Relaxed structures: Fddd Ag2SO4(111) on Fm-3m MgO(100)

2 cells of Ag2SO4(111) on 9 of MgO(100), with [10-1] along [01-3]; the film is strained by +4.5% and −4.9% in the plane and +0.9% along its normal. The learned potential PET-MAD placed the film on the substrate, for up to three pairs of terminations. DFT then relaxed up to 6 Å on each side of the interface, with the rest of the substrate held and the rest of the film rigid, and the same atoms of each slab alone.

The strained slab of Fddd Ag2SO4(111) alone (32 Ag, 64 O and 16 S atoms), relaxed in r2SCAN+rVV10:
112
Lattice="2.9591 5.9181 0 -11.8363 2.9591 0 0 0 30.72" pbc="T T F"
Ag -2.703 2.789 6.644
Ag -8.626 4.261 6.639
O -0.476 3.219 6.675
O -6.403 4.695 6.674
O -5.225 2.546 6.829
O -11.126 4.034 6.835
Ag 2.358 5.25 7.432
Ag -3.57 6.718 7.431
S 0.448 2.398 7.474
S -5.478 3.87 7.468
O -4.141 4.546 7.545
O 0.232 6.525 7.534
O -5.692 7.998 7.538
O -10.056 6.039 7.561
O -6.019 3.67 8.848
O -1.676 5.726 8.839
O -0.102 2.192 8.85
S -0.321 6.344 8.889
O -7.596 7.21 8.854
S -6.239 7.823 8.895
Ag -2.195 3.604 9.26
Ag -8.112 5.084 9.255
O -3.45 1.743 9.576
O -9.361 3.223 9.581
O 0.604 5.483 9.677
O -5.313 6.961 9.681
Ag -0.047 0.209 10.217
Ag -5.964 1.686 10.215
Ag 0.156 3.652 10.98
Ag -5.765 5.13 10.981
O -2.541 3.634 11.647
O -8.459 5.114 11.646
O -3.56 5.852 11.803
O -9.478 7.332 11.803
Ag -3.566 1.708 12.153
O 0.149 1.712 12.209
Ag -9.484 3.188 12.153
O -5.769 3.192 12.209
S -2.6 4.906 12.415
O -1.233 5.479 12.42
S -8.518 6.385 12.415
O -7.151 6.959 12.42
O -1.673 0.866 13.591
S -0.306 1.437 13.594
O -7.592 2.346 13.591
S -6.224 2.917 13.594
O -3.054 4.628 13.801
O -8.972 6.108 13.801
Ag 0.659 4.636 13.855
Ag -5.259 6.116 13.855
O -5.265 1.971 14.207
O -11.183 3.45 14.207
O -0.367 2.698 14.372
O -6.285 4.178 14.372
Ag -2.974 2.662 15.003
Ag -8.892 4.141 15.003
Ag -2.548 6.153 15.714
Ag -8.466 7.633 15.714
O 0.768 4.639 16.344
O -5.15 6.119 16.344
O -3.213 0.927 16.51
O -9.132 2.407 16.51
Ag -0.261 2.702 16.86
Ag -6.179 4.181 16.86
O -2.463 4.185 16.916
O -8.382 5.665 16.916
O -0.887 0.554 17.127
O -6.805 2.034 17.127
S 0.705 5.899 17.122
S -5.213 7.379 17.122
O -4.286 3.339 18.298
S -2.918 3.91 18.302
O -10.204 4.819 18.298
S -8.837 5.39 18.302
O 0.252 5.622 18.508
O -5.666 7.101 18.508
Ag -1.954 7.109 18.562
Ag -7.872 8.589 18.562
O -1.959 2.964 18.914
O -7.878 4.444 18.914
O -2.98 5.171 19.079
O -8.898 6.65 19.079
Ag 0.234 3.675 19.733
Ag -5.685 5.155 19.733
Ag -2.532 1.219 20.515
Ag -8.45 2.699 20.515
O -0.223 1.864 21.056
O -6.142 3.343 21.056
O -2.086 7.084 21.142
O -8.004 8.564 21.142
Ag -3.384 5.242 21.459
Ag -9.302 6.722 21.459
S -5.209 2.482 21.835
S -11.127 3.961 21.835
O -3.854 3.1 21.869
O -9.772 4.579 21.869
O 0.458 5.149 21.893
O -5.46 6.629 21.893
O 0.164 0.821 23.19
O -5.755 2.3 23.19
O -1.402 4.309 23.246
O -7.32 5.789 23.246
Ag -1.956 2.132 23.288
Ag -7.875 3.612 23.288
S -0.054 4.97 23.288
S -5.973 6.45 23.288
O -0.279 6.301 23.916
O -6.197 7.781 23.916
O 0.876 4.14 24.065
O -5.042 5.62 24.065
Ag -2.819 6.044 24.072
Ag -8.737 7.523 24.072
